Relaxed structures from a DFT study of Au on Ga's site in InGaZnO4 (P2/m)

They can include metastable forms and reference structures, such as a clean host or a free molecule. Learned potentials proposed many of the starting structures, and made any amorphous part.

A periodic cell (AuGa23In24O96Zn24), relaxed in HSE06:
168
Lattice="-6.6269 -7.6318 8.5523 -6.6422 7.5823 -8.6074 -3.3892 -9.5682 -8.6349" pbc="T T T"
O -9.859 -2.194 -14.98
O -13.371 -5.824 -12.788
O -6.689 -5.788 -12.782
O -8.333 -2.943 -12.768
O -9.995 -5.775 -12.686
O -11.655 -2.945 -12.694
O -8.33 2.808 -12.668
In -11.683 -4.855 -11.691
In -8.351 -4.841 -11.663
In -10.028 -2.015 -11.653
In -6.692 -1.959 -11.664
In -8.345 0.896 -11.694
O -11.693 -6.756 -10.692
O -6.718 -3.873 -10.668
O -8.401 -1.006 -10.702
O -8.356 -6.734 -10.555
O -10.015 -3.894 -10.551
Zn -11.678 -6.755 -8.698
Zn -5.105 -6.63 -8.686
Zn -6.704 -3.821 -8.685
Zn -8.357 -0.986 -8.705
Ga -6.705 -9.589 -8.609
Ga -8.376 -6.732 -8.614
Ga -10.028 -3.885 -8.606
Ga -5.039 -0.98 -8.611
Ga -6.683 1.854 -8.604
Ga -8.331 4.68 -8.596
O -13.361 -7.791 -8.537
Ga -14.976 -6.743 -8.543
O -6.765 -7.706 -8.402
O -8.406 -4.847 -8.416
O -10.06 -1.995 -8.428
O -6.707 3.732 -8.387
O -9.963 -7.67 -8.327
O -11.63 -4.808 -8.319
O -4.985 -4.702 -8.339
O -6.648 -1.881 -8.315
O -8.283 0.941 -8.304
O -14.804 -6.639 -6.643
O -13.334 -9.642 -6.491
O -6.723 -9.601 -6.454
O -8.407 -6.73 -6.465
O -10.047 -3.889 -6.473
O -11.685 -1.022 -6.464
O -9.93 -9.555 -6.358
O -11.585 -6.704 -6.376
O -5.12 -6.461 -6.365
O -13.241 -3.815 -6.363
O -3.391 -3.812 -6.431
O -5.056 -0.995 -6.438
O -6.7 1.835 -6.432
O -8.359 4.645 -6.419
O -6.636 -3.753 -6.344
O -8.278 -0.942 -6.331
O -9.92 1.884 -6.334
O -4.88 4.715 -6.298
Ga -8.323 -10.53 -6.157
Au -3.668 -7.831 -6.199
Ga -9.989 -7.673 -6.17
Ga -11.651 -4.822 -6.179
Ga -14.857 -10.629 -6.141
Zn -11.633 -10.557 -6.105
Zn -5.04 -10.576 -6.067
Zn -13.309 -7.697 -6.106
Zn -6.718 -7.652 -6.071
Zn -8.332 -4.794 -6.077
Ga -5.006 -4.646 -6.091
Zn -9.986 -1.953 -6.079
Ga -6.665 -1.886 -6.131
Ga -8.304 0.933 -6.119
Zn -3.339 -1.889 -6.035
Zn -4.991 0.933 -6.033
Zn -6.627 3.769 -6.038
O -8.341 -10.544 -4.22
O -10.005 -7.673 -4.228
O -3.517 -7.741 -4.212
O -11.653 -4.83 -4.235
O -5.015 -4.753 -4.162
O -13.291 -1.959 -4.213
O -6.652 -1.923 -4.189
O -8.309 0.927 -4.182
O -9.981 -13.39 -4.087
O -11.65 -10.527 -4.121
O -13.312 -7.678 -4.118
O -6.672 -7.649 -4.092
O -8.297 -4.79 -4.094
O -9.952 -1.95 -4.098
O -11.598 0.918 -4.055
O -3.316 -1.903 -4.046
O -4.956 0.944 -4.047
In -11.666 -12.439 -3.112
In -10.001 -9.573 -3.13
In -6.689 -9.575 -3.101
In -11.659 -6.724 -3.116
In -8.343 -6.711 -3.101
In -5.059 -6.695 -3.051
In -13.298 -3.876 -3.121
In -9.979 -3.864 -3.108
In -6.667 -3.83 -3.06
In -11.62 -1.016 -3.084
In -8.303 -0.991 -3.096
In -6.639 1.874 -3.057
In -8.359 -12.442 -3.04
In -3.347 -3.827 -3.047
In -4.985 -0.972 -3.048
In -1.669 -0.968 -3.04
In -9.967 1.854 -3.007
In -3.313 1.885 -3.033
O -11.691 -14.358 -2.099
O -6.699 -11.483 -2.09
O -8.361 -8.628 -2.108
O -10.011 -5.778 -2.107
O -3.377 -5.785 -2.096
O -11.653 -2.945 -2.109
O -5.018 -2.885 -2.052
O -6.662 -0.043 -2.065
O -10.016 -11.45 -2.016
O -11.66 -8.62 -2.002
O -5.036 -8.616 -1.955
O -13.31 -5.777 -1.997
O -6.684 -5.745 -1.958
O -8.315 -2.898 -1.968
O -9.939 -0.078 -1.985
O -8.401 -14.367 -1.9
O -1.672 -2.88 -1.934
O -3.31 -0.013 -1.915
Zn -6.693 -11.458 -0.097
Ga -10.016 -11.438 -0.074
Zn -8.327 -8.604 -0.125
Zn -9.967 -5.771 -0.123
Zn -3.348 -5.743 -0.094
Zn -11.597 -2.946 -0.124
Zn -4.981 -2.883 -0.066
Zn -13.233 -0.162 -0.106
Zn -6.619 -0.034 -0.083
Ga -5.033 -8.605 -0.016
Ga -6.67 -5.755 -0.009
Ga -8.304 -2.916 -0.025
Ga -9.932 -0.079 -0.041
O -8.429 -12.401 0.072
O -10.052 -9.564 0.147
O -11.694 -6.735 0.15
O -5.061 -6.724 0.166
O -6.696 -3.878 0.182
O -11.502 -1.023 0.233
O -8.322 -1.043 0.188
O -1.72 -1.025 0.232
O -6.63 -9.519 0.289
O -8.265 -6.676 0.287
O -9.891 -3.847 0.282
O -3.284 -3.818 0.288
O -4.914 -0.946 0.324
O -10.074 -15.337 0.353
O -6.681 -5.767 2.152
O -8.318 -2.93 2.158
O -8.247 -8.559 2.258
O -9.889 -5.737 2.257
O -4.904 -2.848 2.267
Ga -6.638 -9.531 2.447
Zn -8.322 -12.397 2.501
Ga -8.276 -6.69 2.46
Ga -9.901 -3.868 2.459
Ga -3.315 -3.833 2.512
Zn -4.983 -6.682 2.568
Zn -6.615 -3.835 2.564
O -8.285 -6.691 4.407
In -6.631 -5.736 5.547
O -6.652 -7.661 6.535

A periodic cell (AuGa23In24O96Zn24, charge +1, net moment 1 μB), relaxed in HSE06:
168
Lattice="-6.6269 -7.6318 8.5523 -6.6422 7.5823 -8.6074 -3.3892 -9.5682 -8.6349" pbc="T T T"
O -9.842 -2.149 -14.956
O -13.358 -5.817 -12.812
O -6.69 -5.787 -12.784
O -8.332 -2.947 -12.761
O -9.998 -5.78 -12.677
O -11.649 -2.941 -12.693
O -8.331 2.801 -12.672
In -11.683 -4.857 -11.686
In -8.349 -4.847 -11.656
In -6.688 -1.962 -11.655
In -8.331 0.903 -11.66
In -10.023 -2.021 -11.641
O -11.716 -6.767 -10.687
O -6.711 -3.879 -10.666
O -8.4 -1.008 -10.7
O -8.353 -6.74 -10.548
O -10.018 -3.902 -10.549
Zn -11.687 -6.747 -8.706
Zn -5.118 -6.627 -8.715
Zn -6.705 -3.822 -8.684
Zn -8.355 -0.99 -8.697
Ga -6.698 -9.582 -8.615
Ga -8.382 -6.727 -8.61
Ga -10.028 -3.883 -8.603
Ga -5.037 -0.985 -8.609
Ga -6.677 1.853 -8.598
Ga -8.323 4.682 -8.596
O -13.416 -7.753 -8.432
O -6.759 -7.696 -8.384
O -8.407 -4.844 -8.412
O -10.061 -1.997 -8.438
O -6.704 3.732 -8.393
O -9.977 -7.658 -8.316
O -11.632 -4.809 -8.313
O -4.985 -4.716 -8.332
O -6.645 -1.886 -8.318
O -8.282 0.941 -8.312
O -14.952 -6.721 -6.553
O -13.333 -9.656 -6.482
O -6.707 -9.59 -6.451
O -8.413 -6.726 -6.462
O -10.054 -3.885 -6.469
O -11.69 -1.037 -6.472
O -9.931 -9.55 -6.365
O -11.616 -6.705 -6.373
O -13.263 -3.84 -6.367
O -3.405 -3.806 -6.432
O -5.058 -0.997 -6.442
O -6.699 1.834 -6.439
O -8.346 4.654 -6.426
O -5.074 -6.465 -6.347
O -6.64 -3.754 -6.344
O -8.281 -0.945 -6.34
O -9.917 1.883 -6.337
O -4.887 4.712 -6.296
Ga -8.317 -10.52 -6.169
Au -3.601 -7.791 -6.197
Ga -9.999 -7.669 -6.17
Ga -11.651 -4.818 -6.171
Ga -14.854 -10.644 -6.129
Zn -11.621 -10.564 -6.095
Zn -5.04 -10.58 -6.062
Zn -13.289 -7.739 -6.096
Zn -6.728 -7.646 -6.071
Zn -8.339 -4.788 -6.072
Ga -5.018 -4.635 -6.08
Zn -9.986 -1.95 -6.07
Ga -6.667 -1.885 -6.126
Ga -8.302 0.929 -6.128
Zn -3.345 -1.876 -6.033
Zn -4.992 0.932 -6.034
Zn -6.628 3.76 -6.029
O -8.338 -10.529 -4.229
O -10.009 -7.671 -4.231
O -3.498 -7.729 -4.224
O -11.654 -4.825 -4.233
O -5.017 -4.75 -4.159
O -13.293 -1.966 -4.221
O -6.655 -1.919 -4.186
O -8.302 0.922 -4.188
O -9.987 -13.385 -4.111
O -11.639 -10.527 -4.111
O -13.32 -7.675 -4.123
O -6.663 -7.64 -4.097
O -8.298 -4.783 -4.091
O -9.948 -1.937 -4.088
O -11.598 0.91 -4.081
O -3.319 -1.906 -4.046
O -4.96 0.942 -4.047
In -11.663 -12.441 -3.114
In -8.354 -12.433 -3.106
In -9.997 -9.572 -3.117
In -6.687 -9.57 -3.101
In -11.655 -6.722 -3.114
In -8.344 -6.705 -3.104
In -13.296 -3.872 -3.116
In -9.979 -3.857 -3.101
In -6.671 -3.822 -3.054
In -11.62 -1.011 -3.091
In -8.304 -0.985 -3.077
In -1.67 -0.969 -3.05
In -9.96 1.854 -3.071
In -5.062 -6.686 -3.042
In -3.348 -3.823 -3.041
In -4.987 -0.97 -3.046
In -6.639 1.872 -3.049
In -3.315 1.883 -3.045
O -11.68 -14.367 -2.113
O -6.716 -11.493 -2.093
O -8.356 -8.624 -2.111
O -10.011 -5.774 -2.109
O -3.378 -5.782 -2.093
O -11.653 -2.933 -2.107
O -6.661 -0.039 -2.055
O -9.985 -11.473 -2.002
O -11.658 -8.62 -2.003
O -5.031 -8.611 -1.963
O -13.304 -5.773 -1.997
O -6.686 -5.739 -1.955
O -8.318 -2.889 -1.96
O -5.018 -2.881 -2.048
O -9.948 -0.038 -1.967
O -8.4 -14.366 -1.95
O -1.672 -2.878 -1.933
O -3.304 -0.009 -1.914
Ga -10.015 -11.454 -0.069
Zn -6.692 -11.469 -0.11
Zn -8.328 -8.607 -0.126
Zn -9.97 -5.769 -0.124
Zn -3.348 -5.744 -0.089
Zn -11.598 -2.944 -0.123
Zn -4.981 -2.875 -0.065
Zn -13.234 -0.172 -0.136
Zn -6.621 -0.029 -0.074
Ga -8.375 -14.348 -0.046
Ga -5.034 -8.612 -0.015
Ga -6.673 -5.752 -0.009
Ga -8.31 -2.907 -0.018
Ga -9.944 -0.069 -0.033
O -10.049 -9.58 0.139
O -11.691 -6.74 0.146
O -8.423 -12.466 0.17
O -5.063 -6.729 0.167
O -6.698 -3.872 0.187
O -11.513 -1.014 0.248
O -8.333 -1.027 0.187
O -1.708 -1.016 0.241
O -10.056 -15.325 0.345
O -6.632 -9.535 0.283
O -8.267 -6.679 0.287
O -9.895 -3.844 0.284
O -3.281 -3.813 0.297
O -4.906 -0.934 0.331
O -6.683 -5.768 2.146
O -8.249 -8.567 2.247
O -8.325 -2.925 2.151
O -9.893 -5.738 2.254
O -4.901 -2.838 2.267
Ga -6.645 -9.54 2.441
Ga -8.28 -6.693 2.441
Zn -8.352 -12.355 2.513
Zn -4.984 -6.69 2.539
Ga -9.904 -3.871 2.456
Zn -6.616 -3.832 2.536
Ga -3.309 -3.829 2.482
O -8.292 -6.698 4.391
In -6.638 -5.74 5.493
O -6.651 -7.651 6.518

A periodic cell (AuGa23In24O96Zn24, charge -1, net moment 1 μB), relaxed in HSE06:
168
Lattice="-6.6269 -7.6318 8.5523 -6.6422 7.5823 -8.6074 -3.3892 -9.5682 -8.6349" pbc="T T T"
O -9.953 -2.331 -15.107
O -13.356 -5.806 -12.812
O -6.685 -5.785 -12.773
O -8.354 -2.926 -12.784
O -9.999 -5.758 -12.705
O -11.65 -2.916 -12.677
O -10.03 -0.081 -12.681
O -8.321 2.809 -12.658
In -11.677 -4.837 -11.702
In -8.358 -4.827 -11.681
In -6.693 -1.96 -11.666
In -10.012 -1.984 -11.643
In -8.344 0.896 -11.649
O -11.684 -6.742 -10.711
O -6.733 -3.867 -10.672
O -8.359 -1.027 -10.652
O -8.376 -6.716 -10.571
O -10.013 -3.882 -10.55
Zn -11.671 -6.752 -8.714
Zn -6.707 -3.827 -8.686
Zn -8.35 -0.991 -8.676
O -13.337 -7.79 -8.561
Ga -14.938 -6.721 -8.586
Ga -8.378 -6.742 -8.622
Zn -5.072 -6.664 -8.597
Ga -10.027 -3.887 -8.607
Ga -5.031 -0.98 -8.606
Ga -6.68 1.863 -8.592
Zn -6.618 7.52 -8.573
O -6.797 -7.738 -8.48
O -8.41 -4.854 -8.414
O -4.982 -4.679 -8.39
O -10.061 -1.999 -8.407
O -6.715 3.742 -8.388
O -9.97 -7.676 -8.342
O -11.631 -4.809 -8.317
O -6.634 -1.883 -8.298
O -8.283 0.947 -8.291
O -14.69 -6.577 -6.665
O -13.373 -9.651 -6.493
O -6.75 -9.608 -6.461
O -8.418 -6.75 -6.472
O -5.288 -6.477 -6.492
O -10.047 -3.899 -6.465
O -11.685 -1.018 -6.455
O -11.578 -6.708 -6.371
O -3.42 -3.845 -6.428
O -5.051 -0.989 -6.427
O -6.698 1.848 -6.438
O -8.374 4.657 -6.434
O -9.955 -9.559 -6.35
O -13.234 -3.801 -6.349
O -6.649 -3.752 -6.348
O -8.279 -0.941 -6.335
O -9.929 1.886 -6.335
O -4.872 4.706 -6.307
Ga -14.931 -10.625 -6.169
Ga -8.345 -10.532 -6.163
Ga -9.993 -7.68 -6.168
Ga -11.655 -4.828 -6.176
Zn -11.667 -10.559 -6.103
Zn -5.065 -10.556 -6.05
Zn -13.287 -7.72 -6.085
Au -3.405 -7.68 -6.147
Zn -8.326 -4.815 -6.089
Ga -5.044 -4.713 -6.12
Zn -9.988 -1.961 -6.075
Ga -6.66 -1.892 -6.146
Ga -8.304 0.939 -6.134
Zn -6.636 3.796 -6.058
Zn -6.722 -7.676 -6.049
Zn -3.344 -1.913 -6.043
Zn -4.988 0.942 -6.037
O -8.34 -10.534 -4.222
O -9.999 -7.674 -4.222
O -11.654 -4.835 -4.23
O -5.016 -4.78 -4.178
O -13.29 -1.948 -4.198
O -6.655 -1.927 -4.202
O -8.304 0.933 -4.2
O -9.995 -13.393 -4.073
O -11.656 -10.533 -4.116
O -13.301 -7.678 -4.101
O -6.656 -7.652 -4.067
O -8.298 -4.799 -4.098
O -9.96 -1.948 -4.097
O -3.307 -1.909 -4.055
O -4.955 0.96 -4.056
O -11.609 0.919 -4.046
In -11.667 -12.443 -3.074
In -8.351 -12.431 -3.066
In -10.001 -9.572 -3.137
In -6.684 -9.567 -3.083
In -11.653 -6.726 -3.107
In -8.332 -6.713 -3.093
In -13.299 -3.874 -3.117
In -9.978 -3.865 -3.113
In -6.664 -3.839 -3.078
In -3.348 -3.827 -3.061
In -8.302 -0.991 -3.111
In -4.989 -0.971 -3.08
In -6.636 1.885 -3.074
In -5.028 -6.693 -3.041
In -11.623 -1.008 -3.049
In -1.669 -0.965 -3.008
In -9.956 1.866 -3.036
In -3.314 1.893 -3.001
O -11.694 -14.357 -2.062
O -6.693 -11.477 -2.093
O -8.364 -8.629 -2.099
O -10.005 -5.78 -2.106
O -3.376 -5.735 -2.051
O -11.649 -2.956 -2.111
O -5.026 -2.884 -2.072
O -6.665 -0.039 -2.086
O -10.003 -11.438 -2.025
O -11.648 -8.623 -1.992
O -13.301 -5.776 -1.982
O -6.675 -5.744 -1.956
O -8.31 -2.899 -1.978
O -9.92 -0.065 -2.006
O -8.342 -14.328 -1.95
O -5.031 -8.611 -1.932
O -1.675 -2.891 -1.936
O -3.345 -0.028 -1.945
Ga -10.013 -11.438 -0.08
Zn -6.688 -11.448 -0.1
Zn -8.324 -8.603 -0.116
Zn -9.962 -5.771 -0.12
Zn -3.355 -5.731 -0.07
Zn -11.598 -2.941 -0.121
Zn -4.997 -2.885 -0.087
Ga -9.931 -0.074 -0.057
Zn -6.634 -0.034 -0.104
Ga -5.031 -8.602 0
Ga -6.674 -5.755 -0.008
Ga -8.309 -2.916 -0.033
Ga -1.701 -2.884 0.013
Ga -3.35 -0.033 0.004
O -8.417 -12.378 0.06
O -10.044 -9.563 0.167
O -11.69 -6.733 0.156
O -5.066 -6.722 0.183
O -6.703 -3.88 0.177
O -11.482 -1.026 0.174
O -8.325 -1.044 0.184
O -1.769 -1.019 0.159
O -9.936 -15.255 0.27
O -6.629 -9.515 0.296
O -8.264 -6.678 0.283
O -9.889 -3.85 0.269
O -3.302 -3.803 0.304
O -4.947 -0.957 0.319
O -6.69 -5.765 2.157
O -8.323 -2.93 2.154
O -8.248 -8.558 2.266
O -9.881 -5.733 2.258
O -4.927 -2.848 2.279
Zn -8.328 -12.368 2.517
Ga -6.637 -9.522 2.467
Ga -8.277 -6.691 2.49
Ga -9.9 -3.866 2.472
Ga -3.324 -3.822 2.491
Zn -4.992 -6.678 2.584
Zn -6.63 -3.837 2.582
O -8.284 -6.686 4.428
In -6.627 -5.73 5.599
O -6.653 -7.658 6.568

A periodic cell (AuGa23In24O96Zn24, charge +1, net moment 1 μB), relaxed in HSE06:
168
Lattice="-6.6269 -7.6318 8.5523 -6.6422 7.5823 -8.6074 -3.3892 -9.5682 -8.6349" pbc="T T T"
O -9.84 -2.15 -14.956
O -13.357 -5.818 -12.812
O -6.688 -5.788 -12.784
O -8.33 -2.948 -12.762
O -9.997 -5.781 -12.677
O -11.648 -2.942 -12.693
O -8.33 2.8 -12.673
In -11.682 -4.858 -11.686
In -8.348 -4.848 -11.656
In -6.687 -1.963 -11.655
In -8.33 0.902 -11.661
In -10.022 -2.022 -11.641
O -11.715 -6.768 -10.687
O -6.71 -3.88 -10.666
O -8.398 -1.008 -10.701
O -8.352 -6.741 -10.549
O -10.017 -3.903 -10.549
Zn -11.686 -6.747 -8.706
Zn -5.117 -6.628 -8.715
Zn -6.704 -3.823 -8.684
Zn -8.354 -0.991 -8.697
Ga -6.696 -9.583 -8.615
Ga -8.38 -6.727 -8.61
Ga -10.027 -3.884 -8.603
Ga -5.036 -0.985 -8.609
Ga -6.676 1.852 -8.599
Ga -8.321 4.681 -8.597
O -13.415 -7.753 -8.432
O -6.758 -7.696 -8.385
O -8.406 -4.845 -8.412
O -10.059 -1.998 -8.438
O -6.702 3.731 -8.394
O -9.975 -7.659 -8.317
O -11.631 -4.81 -8.313
O -4.984 -4.717 -8.333
O -6.644 -1.886 -8.319
O -8.28 0.94 -8.312
O -14.951 -6.722 -6.553
O -13.332 -9.656 -6.483
O -6.705 -9.591 -6.452
O -8.412 -6.726 -6.463
O -10.052 -3.886 -6.47
O -11.689 -1.038 -6.473
O -9.93 -9.551 -6.366
O -11.615 -6.706 -6.373
O -13.262 -3.841 -6.367
O -3.403 -3.806 -6.433
O -5.057 -0.998 -6.443
O -6.698 1.833 -6.439
O -8.344 4.653 -6.426
O -5.073 -6.466 -6.348
O -6.639 -3.754 -6.344
O -8.279 -0.946 -6.341
O -9.915 1.882 -6.337
O -4.886 4.711 -6.296
Ga -8.316 -10.521 -6.17
Au -3.6 -7.792 -6.198
Ga -9.997 -7.67 -6.17
Ga -11.649 -4.819 -6.172
Ga -14.853 -10.645 -6.129
Zn -11.62 -10.565 -6.095
Zn -5.039 -10.581 -6.062
Zn -13.288 -7.74 -6.096
Zn -6.727 -7.647 -6.072
Zn -8.338 -4.789 -6.072
Ga -5.017 -4.636 -6.08
Zn -9.985 -1.951 -6.07
Ga -6.666 -1.885 -6.127
Ga -8.301 0.928 -6.129
Zn -3.344 -1.877 -6.033
Zn -4.991 0.931 -6.034
Zn -6.626 3.759 -6.029
O -8.337 -10.529 -4.23
O -10.008 -7.672 -4.231
O -3.497 -7.73 -4.225
O -11.653 -4.826 -4.234
O -5.015 -4.751 -4.159
O -13.291 -1.967 -4.222
O -6.654 -1.92 -4.186
O -8.301 0.921 -4.188
O -9.986 -13.386 -4.111
O -11.638 -10.528 -4.111
O -13.318 -7.676 -4.124
O -6.662 -7.64 -4.098
O -8.297 -4.784 -4.091
O -9.947 -1.938 -4.089
O -11.597 0.909 -4.082
O -3.317 -1.907 -4.047
O -4.959 0.942 -4.047
In -11.661 -12.442 -3.114
In -8.353 -12.434 -3.106
In -9.996 -9.573 -3.118
In -6.685 -9.571 -3.102
In -11.653 -6.723 -3.115
In -8.342 -6.706 -3.104
In -13.295 -3.873 -3.117
In -9.977 -3.858 -3.102
In -6.67 -3.823 -3.054
In -11.618 -1.012 -3.091
In -8.302 -0.986 -3.077
In -1.669 -0.97 -3.051
In -9.959 1.853 -3.071
In -5.061 -6.687 -3.042
In -3.347 -3.824 -3.041
In -4.986 -0.971 -3.047
In -6.638 1.871 -3.049
In -3.314 1.882 -3.046
O -11.679 -14.368 -2.113
O -6.714 -11.493 -2.093
O -8.354 -8.624 -2.111
O -10.009 -5.775 -2.109
O -3.377 -5.783 -2.094
O -11.652 -2.934 -2.108
O -6.66 -0.04 -2.055
O -8.398 -14.367 -1.95
O -9.984 -11.474 -2.003
O -11.657 -8.621 -2.004
O -5.029 -8.612 -1.963
O -13.302 -5.774 -1.998
O -6.684 -5.74 -1.956
O -8.316 -2.89 -1.96
O -5.016 -2.882 -2.048
O -9.946 -0.039 -1.967
O -1.671 -2.878 -1.934
O -3.302 -0.01 -1.914
Ga -10.014 -11.454 -0.069
Zn -6.69 -11.47 -0.111
Zn -8.326 -8.607 -0.126
Zn -9.969 -5.77 -0.124
Zn -3.347 -5.745 -0.089
Zn -11.597 -2.945 -0.123
Zn -4.98 -2.876 -0.066
Zn -13.233 -0.173 -0.136
Zn -6.619 -0.029 -0.074
Ga -8.374 -14.349 -0.047
Ga -5.033 -8.613 -0.016
Ga -6.672 -5.752 -0.009
Ga -8.308 -2.908 -0.018
Ga -9.942 -0.07 -0.034
O -10.048 -9.581 0.138
O -11.69 -6.741 0.146
O -8.422 -12.467 0.169
O -5.062 -6.729 0.167
O -6.696 -3.873 0.187
O -11.512 -1.015 0.247
O -8.332 -1.028 0.187
O -1.707 -1.017 0.241
O -10.054 -15.326 0.344
O -6.631 -9.536 0.282
O -8.266 -6.679 0.286
O -9.894 -3.844 0.284
O -3.279 -3.814 0.297
O -4.905 -0.935 0.33
O -6.682 -5.769 2.146
O -8.248 -8.567 2.247
O -8.323 -2.925 2.151
O -9.892 -5.739 2.253
O -4.899 -2.839 2.267
Ga -6.643 -9.541 2.441
Ga -8.279 -6.694 2.441
Zn -8.351 -12.356 2.513
Zn -4.982 -6.691 2.539
Ga -9.902 -3.872 2.456
Zn -6.615 -3.832 2.535
Ga -3.307 -3.829 2.482
O -8.29 -6.699 4.39
In -6.637 -5.741 5.493
O -6.65 -7.651 6.518

A periodic cell (AuGa23In24O96Zn24), relaxed in HSE06:
168
Lattice="-6.6269 -7.6318 8.5523 -6.6422 7.5823 -8.6074 -3.3892 -9.5682 -8.6349" pbc="T T T"
O -9.859 -2.191 -14.981
O -13.37 -5.821 -12.789
O -6.689 -5.785 -12.783
O -8.332 -2.94 -12.768
O -9.994 -5.772 -12.686
O -11.654 -2.942 -12.695
O -8.329 2.811 -12.668
In -11.682 -4.852 -11.691
In -8.351 -4.838 -11.663
In -10.027 -2.012 -11.653
In -6.691 -1.956 -11.664
In -8.344 0.899 -11.695
O -11.692 -6.753 -10.692
O -6.717 -3.87 -10.668
O -8.4 -1.003 -10.702
O -8.355 -6.731 -10.556
O -10.014 -3.891 -10.552
Zn -11.677 -6.752 -8.698
Zn -5.104 -6.627 -8.687
Zn -6.703 -3.818 -8.686
Zn -8.356 -0.983 -8.706
Ga -6.704 -9.586 -8.609
Ga -8.375 -6.729 -8.614
Ga -10.027 -3.882 -8.606
Ga -5.038 -0.977 -8.611
Ga -6.682 1.857 -8.605
Ga -8.33 4.683 -8.597
O -13.36 -7.788 -8.537
Ga -14.975 -6.74 -8.544
O -6.764 -7.703 -8.403
O -8.405 -4.843 -8.417
O -10.059 -1.992 -8.429
O -6.706 3.735 -8.388
O -9.962 -7.667 -8.327
O -11.63 -4.806 -8.32
O -4.985 -4.699 -8.34
O -6.647 -1.878 -8.316
O -8.282 0.944 -8.304
O -14.803 -6.636 -6.643
O -13.333 -9.639 -6.492
O -6.722 -9.598 -6.454
O -8.406 -6.727 -6.466
O -10.046 -3.886 -6.473
O -11.684 -1.019 -6.464
O -9.929 -9.552 -6.358
O -11.584 -6.701 -6.377
O -5.119 -6.458 -6.366
O -13.24 -3.812 -6.363
O -3.391 -3.809 -6.431
O -5.055 -0.992 -6.438
O -6.699 1.838 -6.433
O -8.358 4.648 -6.419
O -6.635 -3.75 -6.344
O -8.278 -0.939 -6.332
O -9.92 1.887 -6.335
O -4.88 4.718 -6.299
Ga -8.322 -10.527 -6.158
Au -3.667 -7.828 -6.199
Ga -9.988 -7.67 -6.171
Ga -11.65 -4.819 -6.18
Ga -14.856 -10.626 -6.142
Zn -11.632 -10.554 -6.106
Zn -5.039 -10.573 -6.067
Zn -13.308 -7.694 -6.107
Zn -6.717 -7.649 -6.072
Zn -8.331 -4.791 -6.078
Ga -5.005 -4.643 -6.091
Zn -9.986 -1.95 -6.079
Ga -6.664 -1.883 -6.132
Ga -8.304 0.936 -6.12
Zn -3.339 -1.885 -6.036
Zn -4.991 0.936 -6.034
Zn -6.627 3.772 -6.038
O -8.34 -10.541 -4.22
O -10.005 -7.67 -4.228
O -3.516 -7.738 -4.212
O -11.652 -4.827 -4.235
O -5.014 -4.75 -4.162
O -13.29 -1.956 -4.214
O -6.651 -1.92 -4.19
O -8.309 0.93 -4.183
O -9.98 -13.387 -4.087
O -11.649 -10.524 -4.121
O -13.312 -7.675 -4.119
O -6.671 -7.646 -4.092
O -8.296 -4.787 -4.094
O -9.951 -1.947 -4.099
O -11.597 0.921 -4.056
O -3.315 -1.9 -4.046
O -4.956 0.947 -4.047
In -11.666 -12.436 -3.112
In -10.001 -9.57 -3.131
In -6.689 -9.572 -3.102
In -11.658 -6.721 -3.116
In -8.342 -6.708 -3.101
In -5.058 -6.692 -3.052
In -13.298 -3.873 -3.122
In -9.978 -3.861 -3.109
In -6.667 -3.827 -3.061
In -11.619 -1.013 -3.085
In -8.302 -0.988 -3.096
In -6.638 1.877 -3.058
In -8.358 -12.439 -3.041
In -3.346 -3.824 -3.048
In -4.985 -0.969 -3.048
In -1.668 -0.965 -3.04
In -9.966 1.857 -3.008
In -3.313 1.888 -3.033
O -11.69 -14.355 -2.099
O -6.699 -11.48 -2.09
O -8.36 -8.625 -2.108
O -10.011 -5.775 -2.108
O -3.376 -5.782 -2.097
O -11.652 -2.942 -2.109
O -5.017 -2.882 -2.053
O -6.662 -0.04 -2.066
O -10.015 -11.447 -2.017
O -11.659 -8.616 -2.002
O -5.035 -8.613 -1.956
O -13.309 -5.774 -1.998
O -6.683 -5.742 -1.958
O -8.314 -2.895 -1.968
O -9.938 -0.075 -1.986
O -8.4 -14.364 -1.9
O -1.671 -2.877 -1.934
O -3.309 -0.01 -1.915
Zn -6.693 -11.455 -0.098
Ga -10.015 -11.435 -0.074
Zn -8.327 -8.601 -0.125
Zn -9.967 -5.768 -0.123
Zn -3.347 -5.74 -0.094
Zn -11.597 -2.943 -0.124
Zn -4.98 -2.88 -0.067
Zn -13.232 -0.159 -0.107
Zn -6.618 -0.031 -0.084
Ga -5.032 -8.602 -0.016
Ga -6.669 -5.752 -0.01
Ga -8.303 -2.913 -0.026
Ga -9.931 -0.076 -0.041
O -8.428 -12.398 0.072
O -10.052 -9.561 0.146
O -11.693 -6.732 0.149
O -5.06 -6.721 0.166
O -6.695 -3.875 0.181
O -11.501 -1.02 0.232
O -8.321 -1.04 0.187
O -1.719 -1.022 0.231
O -6.63 -9.515 0.288
O -8.264 -6.673 0.287
O -9.89 -3.844 0.282
O -3.283 -3.815 0.288
O -4.913 -0.943 0.323
O -10.073 -15.334 0.352
O -6.68 -5.764 2.152
O -8.318 -2.927 2.158
O -8.246 -8.556 2.257
O -9.888 -5.734 2.257
O -4.903 -2.845 2.267
Ga -6.638 -9.528 2.446
Zn -8.322 -12.394 2.5
Ga -8.275 -6.687 2.46
Ga -9.901 -3.865 2.459
Ga -3.314 -3.83 2.512
Zn -4.982 -6.679 2.568
Zn -6.615 -3.832 2.564
O -8.284 -6.688 4.407
In -6.63 -5.733 5.546
O -6.651 -7.658 6.534
